Relaxed structures: P6322 Ni3N(11-21) on Fm-3m Cu(110)

2 cells of Ni3N(11-21) on 8 of Cu(110), with [1-213] along [1-1-1]; the film is strained by −0.3% and −5.0% in the plane and +2.7% along its normal. The learned potential PET-MAD placed the film on the substrate, for up to three pairs of terminations. DFT then relaxed up to 6 Å on each side of the interface, with the rest of the substrate held and the rest of the film rigid, and the same atoms of each slab alone.

The interface (80 Cu, 24 N and 72 Ni atoms), relaxed in r2SCAN+rVV10:
176
Lattice="5.0479 3.5694 0 -5.0479 10.7081 0 0 0 38.4" pbc="T T F"
Cu 1.266 1.783 7.151
Cu -1.258 5.352 7.151
Cu 1.266 5.352 7.151
Cu 3.789 5.352 7.151
Cu -3.782 8.922 7.151
Cu -1.258 8.921 7.151
Cu 1.266 8.921 7.151
Cu -1.258 12.491 7.151
Cu 0.004 3.568 8.286
Cu 2.528 3.568 8.286
Cu -2.52 7.137 8.286
Cu 0.004 7.137 8.286
Cu 2.528 7.137 8.286
Cu -5.044 10.706 8.286
Cu -2.52 10.706 8.286
Cu 0.004 10.706 8.286
Cu 1.267 1.785 9.583
Cu -1.257 5.354 9.583
Cu 1.267 5.354 9.583
Cu 3.791 5.354 9.583
Cu -3.781 8.924 9.583
Cu -1.257 8.924 9.583
Cu 1.267 8.924 9.583
Cu -1.257 12.493 9.583
Cu 0.001 0 10.818
Cu 0.001 3.569 10.818
Cu 2.525 3.569 10.818
Cu -2.523 7.139 10.818
Cu 0.001 7.139 10.818
Cu 2.525 7.139 10.818
Cu -2.523 10.708 10.818
Cu 0.001 10.708 10.818
Cu 1.262 1.785 12.056
Cu -1.262 5.354 12.056
Cu 1.262 5.354 12.056
Cu 3.786 5.354 12.056
Cu -3.786 8.924 12.056
Cu -1.262 8.924 12.056
Cu 1.262 8.924 12.056
Cu -1.262 12.493 12.056
Cu -0.011 0.028 13.321
Cu -0.003 3.563 13.349
Cu 2.514 3.588 13.322
Cu -2.516 7.116 13.314
Cu 0.001 7.121 13.332
Cu -2.526 10.722 13.289
Cu 0.005 10.695 13.295
Cu 2.522 7.124 13.352
Cu -3.789 8.932 14.492
Cu -1.255 8.919 14.537
Cu -1.268 12.509 14.517
Cu 1.239 1.794 14.597
Cu -1.252 5.315 14.613
Cu 1.25 5.347 14.622
Cu 3.769 5.364 14.641
Cu 1.277 8.902 14.592
Cu -2.534 10.721 15.727
Cu 0.028 10.728 15.744
Cu 2.479 3.566 15.815
Cu 5.002 3.564 15.826
Cu -2.475 7.127 15.778
Cu 0.026 7.133 15.84
Cu -0.019 3.537 15.918
Cu 2.522 7.12 15.918
Cu -3.682 8.932 16.9
Cu -1.177 8.993 17.011
Cu -1.323 12.448 16.966
Cu 1.279 9.01 17.137
Cu 1.147 1.661 17.187
Cu 1.238 5.334 17.216
Cu -1.282 5.369 17.174
Cu 3.737 5.288 17.311
Cu 2.475 3.39 18.194
Cu -2.486 7.311 18.241
Cu -2.452 10.653 18.183
Cu 0.094 10.957 18.206
Cu -0.052 7.189 18.268
Cu 0.087 13.857 18.32
Cu -0.121 3.555 18.404
Cu 2.426 7.247 18.408
Ni 1.564 4.982 19.797
Ni -1.022 5.442 19.853
Ni 1.546 9.535 19.873
Ni -1.52 12.535 19.877
Ni 4.056 4.393 19.974
Ni -1.006 10.173 20.092
N 2.525 3.396 20.163
N -0.035 8.7 20.244
Ni -3.639 10.971 20.189
Ni 1.032 12.063 20.186
Ni 0.914 2.542 20.319
Ni 3.498 6.645 20.411
Ni 0.97 7.226 20.417
Ni -1.595 7.771 20.375
N 0.374 5.645 21.084
N -2.109 11.193 21.127
Ni -0.027 13.698 21.941
Ni 2.557 3.578 22
Ni 0.058 4.129 22.031
Ni 2.555 8.375 21.971
Ni -2.489 9.545 22.008
Ni -0.001 8.944 22.071
N 0.955 12.187 22.056
N 3.453 6.811 22.227
Ni -3.126 7.104 22.239
Ni -0.556 1.745 22.302
Ni 1.847 5.9 22.343
Ni -0.671 11.336 22.324
Ni -0.666 6.524 22.368
Ni -3.183 11.949 22.416
N 3.95 3.8 23.219
N 1.432 9.18 23.22
Ni 0.985 2.906 24.037
Ni -1.553 8.246 24.008
Ni -4.034 8.809 23.996
Ni -1.546 3.442 24.073
Ni 1.019 7.602 24.078
Ni -1.488 12.945 24.094
N -0.609 6.722 24.24
N 1.917 1.368 24.269
Ni 0.301 0.461 24.423
Ni 2.816 4.635 24.416
Ni 0.377 5.21 24.372
Ni -2.221 5.821 24.414
Ni 0.296 10.012 24.417
Ni -2.143 10.559 24.365
N -0.143 3.689 25.276
N -2.667 9.044 25.276
Ni 1.924 1.538 26.118
Ni -0.549 2.122 26.146
Ni 1.935 6.345 26.076
Ni -0.6 6.892 26.118
Ni -3.073 7.477 26.146
Ni -0.589 11.699 26.076
N 2.863 4.808 26.294
N 0.339 10.162 26.294
Ni 3.847 3.293 26.423
Ni 1.323 8.647 26.423
Ni 1.252 3.899 26.494
Ni -1.283 4.524 26.468
Ni -1.272 9.253 26.494
Ni -3.807 9.878 26.468
N 0.793 7.123 27.323
N -1.731 12.477 27.323
Ni 0.368 0.863 28.11
Ni 2.909 4.967 28.148
Ni -2.156 6.217 28.11
Ni 0.385 10.321 28.148
Ni 0.434 5.547 28.21
Ni -2.09 10.901 28.21
N -1.215 4.685 28.344
N -3.739 10.039 28.344
Ni 2.212 2.615 28.541
Ni -0.235 3.166 28.497
Ni 2.2 7.368 28.505
Ni -0.311 7.97 28.541
Ni -2.759 8.52 28.497
Ni -0.324 12.722 28.505
N -0.755 1.634 29.455
N -3.279 6.988 29.455
Ni -1.198 4.8 30.235
Ni -3.722 10.154 30.235
Ni 3.908 3.625 30.275
Ni 1.357 4.29 30.306
Ni 1.385 8.979 30.275
Ni -1.167 9.645 30.306
Ni 3.061 6.11 30.383
Ni 0.537 11.464 30.383
Ni 0.736 1.841 30.467
N 2.314 2.76 30.452
Ni -1.788 7.195 30.467
N -0.21 8.114 30.452
Ni 0.675 6.56 30.601
Ni -1.849 11.914 30.601
N 0.148 5.061 31.319
N -2.376 10.415 31.319

The strained slab of P6322 Ni3N(11-21) alone (24 N and 72 Ni atoms), relaxed in r2SCAN+rVV10:
96
Lattice="5.0479 3.5694 0 -5.0479 10.7081 0 0 0 25.6" pbc="T T F"
N 2.54 3.367 7.076
Ni 1.645 4.898 7.148
N 0.016 8.721 7.076
Ni -0.878 10.252 7.148
Ni 4.097 4.28 7.203
Ni 1.573 9.635 7.203
Ni -1.122 5.437 7.265
Ni -3.646 10.791 7.266
Ni 0.943 7.23 7.391
Ni -1.581 12.584 7.391
Ni 0.952 2.476 7.457
Ni 3.465 6.618 7.512
Ni -1.571 7.83 7.457
Ni 0.941 11.972 7.512
N 0.394 5.695 8.185
N -2.129 11.05 8.185
Ni 2.523 3.564 9.125
Ni 0.058 4.123 9.135
Ni 2.512 8.332 9.121
Ni -0.001 8.918 9.125
Ni -2.466 9.477 9.135
Ni -0.012 13.686 9.121
N 3.463 6.798 9.313
N 0.939 12.152 9.313
Ni -0.553 1.731 9.404
Ni -3.077 7.085 9.404
Ni 1.84 5.921 9.481
Ni -0.657 6.549 9.502
Ni -0.684 11.275 9.481
Ni -3.181 11.903 9.502
N 3.899 3.796 10.334
N 1.375 9.15 10.334
Ni 0.975 2.885 11.142
Ni -1.549 8.239 11.142
Ni -1.54 3.429 11.183
Ni 1.007 7.578 11.213
Ni -4.064 8.783 11.183
Ni -1.517 12.932 11.213
N 1.898 1.342 11.372
N -0.626 6.696 11.372
Ni 0.276 0.454 11.53
Ni 2.795 4.631 11.546
Ni 0.363 5.186 11.49
Ni -2.248 5.808 11.53
Ni 0.27 9.985 11.546
Ni -2.161 10.54 11.49
N -0.151 3.668 12.403
N -2.675 9.022 12.403
Ni 1.916 1.516 13.244
Ni 1.926 6.323 13.202
Ni -0.608 6.87 13.244
Ni -0.598 11.678 13.202
Ni -0.558 2.1 13.273
Ni -3.082 7.455 13.273
N 2.854 4.786 13.421
N 0.33 10.14 13.421
Ni 3.839 3.271 13.55
Ni 1.315 8.626 13.55
Ni 1.243 3.877 13.621
Ni -1.292 4.502 13.595
Ni -1.281 9.231 13.621
Ni -3.816 9.856 13.595
N 0.784 7.101 14.45
N -1.74 12.455 14.45
Ni 0.36 0.841 15.236
Ni -2.164 6.195 15.236
Ni 2.9 4.945 15.275
Ni 0.426 5.525 15.337
Ni 0.376 10.3 15.275
Ni -2.098 10.879 15.337
N -1.224 4.663 15.47
N -3.748 10.017 15.47
Ni -0.244 3.144 15.623
Ni 2.192 7.346 15.632
Ni -2.768 8.498 15.623
Ni -0.332 12.701 15.632
Ni 2.204 2.594 15.668
Ni -0.32 7.948 15.668
N 4.284 5.181 16.581
N 1.76 10.535 16.581
Ni 3.9 3.603 17.402
Ni 1.348 4.269 17.432
Ni -1.206 4.778 17.362
Ni 1.376 8.957 17.402
Ni -1.176 9.623 17.432
Ni -3.73 10.132 17.362
Ni 3.053 6.088 17.509
Ni 0.529 11.442 17.509
Ni 0.727 1.819 17.594
N 2.305 2.738 17.578
Ni -1.797 7.173 17.594
N -0.218 8.092 17.578
Ni 0.666 6.538 17.727
Ni -1.857 11.892 17.727
N 0.14 5.039 18.445
N -2.384 10.393 18.445

The interface (80 Cu, 24 N and 72 Ni atoms), relaxed in r2SCAN+rVV10:
176
Lattice="5.0479 3.5694 0 -5.0479 10.7081 0 0 0 38.4" pbc="T T F"
Cu 1.266 1.783 7.454
Cu -1.258 5.352 7.454
Cu 1.266 5.352 7.454
Cu 3.789 5.352 7.454
Cu -3.782 8.922 7.454
Cu -1.258 8.921 7.454
Cu 1.266 8.921 7.454
Cu -1.258 12.491 7.454
Cu 0.004 3.568 8.59
Cu 2.528 3.568 8.59
Cu -2.52 7.137 8.59
Cu 0.004 7.137 8.59
Cu 2.528 7.137 8.59
Cu -5.044 10.706 8.59
Cu -2.52 10.706 8.59
Cu 0.004 10.706 8.59
Cu 1.267 1.785 9.887
Cu -1.257 5.354 9.887
Cu 1.267 5.354 9.887
Cu 3.791 5.354 9.887
Cu -3.781 8.924 9.887
Cu -1.257 8.924 9.887
Cu 1.267 8.924 9.887
Cu -1.257 12.493 9.887
Cu 0.001 0 11.122
Cu 0.001 3.569 11.122
Cu 2.525 3.569 11.122
Cu -2.523 7.139 11.122
Cu 0.001 7.139 11.122
Cu 2.525 7.139 11.122
Cu -2.523 10.708 11.122
Cu 0.001 10.708 11.122
Cu 1.262 1.785 12.36
Cu -1.262 5.354 12.36
Cu 1.262 5.354 12.36
Cu 3.786 5.354 12.36
Cu -3.786 8.924 12.36
Cu -1.262 8.924 12.36
Cu 1.262 8.924 12.36
Cu -1.262 12.493 12.36
Cu 0.001 0.009 13.606
Cu -0.006 3.588 13.642
Cu 2.513 3.594 13.633
Cu -2.525 7.132 13.634
Cu 2.523 7.121 13.642
Cu -2.519 10.702 13.616
Cu 0.005 10.702 13.599
Cu -0.001 7.113 13.651
Cu 1.256 1.798 14.835
Cu -1.268 12.509 14.814
Cu -1.276 5.352 14.913
Cu 3.786 5.354 14.88
Cu -3.777 8.936 14.858
Cu -1.251 8.902 14.871
Cu 1.267 8.891 14.855
Cu 1.253 5.346 14.963
Cu 0.027 10.711 16.027
Cu 5.041 3.569 16.074
Cu -2.522 7.148 16.136
Cu -2.507 10.735 16.097
Cu 2.491 3.549 16.165
Cu -0.021 3.58 16.168
Cu -0.001 7.108 16.219
Cu 2.526 7.104 16.16
Cu 1.19 1.742 17.301
Cu 1.275 8.904 17.316
Cu -1.177 12.502 17.257
Cu 3.716 5.268 17.39
Cu -3.732 9.007 17.387
Cu -1.297 8.964 17.373
Cu -1.225 5.357 17.483
Cu 1.258 5.306 17.648
Cu 0.154 10.653 18.399
Cu -0.005 0.027 18.583
Cu -0.081 3.396 18.594
Cu -2.522 7.065 18.582
Cu 2.451 7.299 18.62
Cu -2.498 10.959 18.619
Cu 2.526 3.146 18.703
Cu -0.137 7.423 18.792
N 1.67 5.859 19.6
N -0.888 11.205 19.802
Ni -1.178 4.942 20.293
Ni 1.34 9.021 20.298
Ni -1.178 9.494 20.279
Ni 0.719 1.817 20.413
Ni 1.356 4.303 20.459
N -0.254 3.37 20.622
Ni 3.762 3.796 20.649
Ni -3.698 10.207 20.577
Ni 3.16 6.118 20.701
N -2.777 8.7 20.738
Ni -1.813 7.214 20.846
Ni 0.653 11.391 20.755
Ni -1.935 12.183 20.82
Ni 0.68 6.663 20.883
N 0.199 0.447 21.641
N -2.368 5.642 21.578
Ni 2.251 3.036 22.506
Ni -0.224 3.57 22.461
Ni 2.319 7.707 22.53
Ni -0.24 8.395 22.453
Ni -0.196 13.102 22.526
Ni -2.777 8.925 22.556
N 0.655 6.843 22.739
N -1.831 12.236 22.714
Ni 1.685 5.341 22.824
Ni -0.945 5.913 22.845
Ni 1.599 10.098 22.848
Ni -0.867 10.702 22.789
Ni 4.123 4.806 22.899
Ni -3.458 11.348 22.866
N 1.125 3.832 23.732
N -1.352 9.184 23.721
Ni 3.246 6.478 24.538
Ni 0.72 11.82 24.53
Ni 0.747 2.262 24.609
Ni 0.72 7.019 24.581
Ni -1.767 7.606 24.582
Ni -1.795 12.389 24.572
N 1.656 10.291 24.732
N 4.171 4.937 24.76
Ni 2.551 4.048 24.927
Ni 0.011 4.656 24.931
Ni -2.414 5.214 24.883
Ni 0.047 9.392 24.913
Ni -2.485 10.008 24.928
Ni -4.93 10.567 24.884
N 2.125 7.265 25.789
N -0.398 12.619 25.789
Ni 4.193 5.11 26.629
Ni -0.844 6.351 26.587
Ni 1.669 10.464 26.629
Ni -3.368 11.705 26.587
Ni 1.72 5.698 26.663
Ni -0.804 11.052 26.663
N 0.086 4.815 26.807
N -2.438 10.169 26.807
Ni 1.071 3.301 26.936
Ni -1.453 8.655 26.936
Ni 3.511 2.745 26.981
Ni -1.524 3.902 27.003
Ni 0.987 8.099 26.981
Ni -4.048 9.256 27.003
N 0.54 1.781 27.83
N -1.984 7.135 27.83
Ni 2.628 4.435 28.625
Ni 0.104 9.79 28.625
Ni 0.184 0.195 28.716
Ni 0.125 4.972 28.663
Ni -2.34 5.549 28.716
Ni -2.399 10.326 28.663
N 3.578 2.91 28.865
N 1.054 8.264 28.865
Ni 1.945 2.022 29.028
Ni -0.575 2.61 29.04
Ni 2.028 6.737 29.012
Ni -0.579 7.377 29.028
Ni -3.099 7.964 29.04
Ni -0.496 12.091 29.012
N 1.5 5.205 29.984
N -1.024 10.559 29.984
Ni 3.687 3.072 30.667
Ni -1.405 4.294 30.66
Ni 1.163 8.426 30.667
Ni -3.929 9.648 30.66
Ni 1.125 3.627 30.808
Ni -1.399 8.981 30.808
Ni 0.274 6.139 30.904
Ni -2.25 11.493 30.904
Ni 0.437 1.234 30.953
N -0.482 2.771 31.009
Ni 3 5.423 30.984
Ni -2.087 6.588 30.953
N -3.006 8.125 31.009
Ni 0.476 10.777 30.984

The strained slab of P6322 Ni3N(11-21) alone (24 N and 72 Ni atoms), relaxed in r2SCAN+rVV10:
96
Lattice="5.0479 3.5694 0 -5.0479 10.7081 0 0 0 25.6" pbc="T T F"
N 1.726 5.859 7.177
N -0.798 11.213 7.176
N -0.21 3.4 7.939
Ni 1.378 4.32 7.893
N -2.735 8.754 7.939
Ni -1.146 9.674 7.893
Ni -1.142 4.918 7.961
Ni -3.666 10.272 7.961
Ni 3.755 3.681 8.073
Ni 3.2 6.082 8.082
Ni 1.231 9.036 8.073
Ni 0.676 11.436 8.082
Ni 0.683 1.897 8.242
Ni 0.633 6.718 8.224
Ni -1.841 7.251 8.242
Ni -1.891 12.072 8.224
N 0.184 0.354 9.046
N -2.34 5.708 9.046
Ni 2.271 3.011 9.922
Ni -0.239 3.564 9.908
Ni -0.253 8.365 9.922
Ni -2.763 8.918 9.908
Ni 2.35 7.684 9.951
Ni -0.174 13.038 9.951
N 0.694 6.837 10.121
N -1.83 12.191 10.121
Ni 4.113 4.784 10.307
Ni 1.669 5.323 10.252
Ni -0.919 5.937 10.307
Ni 1.589 10.138 10.307
Ni -0.855 10.677 10.251
Ni -3.443 11.291 10.307
N 1.125 3.801 11.145
N -1.399 9.155 11.145
Ni 0.752 2.235 12.027
Ni 3.249 6.46 11.97
Ni 0.73 7.015 11.992
Ni -1.772 7.589 12.027
Ni 0.725 11.814 11.97
Ni -1.794 12.369 11.992
N 4.169 4.919 12.169
N 1.645 10.273 12.169
Ni 2.552 4.026 12.344
Ni -2.416 5.194 12.302
Ni 0.028 9.38 12.344
Ni -4.941 10.548 12.302
Ni 0.024 4.639 12.356
Ni -2.5 9.993 12.356
N 2.119 7.248 13.214
N -0.405 12.602 13.214
Ni -0.85 6.334 14.012
Ni -3.374 11.688 14.012
Ni 4.187 5.093 14.054
Ni 1.714 5.681 14.088
Ni 1.663 10.448 14.054
Ni -0.81 11.035 14.088
N 0.08 4.799 14.232
N -2.444 10.152 14.232
Ni 3.505 2.728 14.406
Ni 1.065 3.284 14.361
Ni -1.531 3.885 14.429
Ni 0.981 8.082 14.406
Ni -1.459 8.638 14.361
Ni -4.055 9.239 14.429
N 0.534 1.764 15.256
N -1.99 7.118 15.256
Ni 0.177 0.178 16.141
Ni 2.621 4.419 16.05
Ni 0.119 4.956 16.088
Ni -2.347 5.532 16.141
Ni 0.097 9.773 16.05
Ni -2.405 10.31 16.088
N 3.572 2.893 16.291
N 1.048 8.247 16.291
Ni 2.022 6.72 16.437
Ni -0.502 12.074 16.437
Ni 1.938 2.006 16.453
Ni -0.581 2.593 16.465
Ni -0.586 7.36 16.453
Ni -3.105 7.947 16.465
N 1.494 5.188 17.409
N -1.03 10.542 17.409
Ni 3.68 3.055 18.092
Ni -1.411 4.278 18.085
Ni 1.156 8.409 18.092
Ni -3.935 9.632 18.085
Ni 1.119 3.61 18.233
Ni -1.405 8.964 18.233
Ni 0.268 6.122 18.329
Ni -2.256 11.476 18.329
Ni 0.43 1.217 18.378
N -0.488 2.754 18.434
Ni 2.993 5.406 18.409
Ni -2.094 6.571 18.378
N -3.012 8.108 18.434
Ni 0.47 10.761 18.409
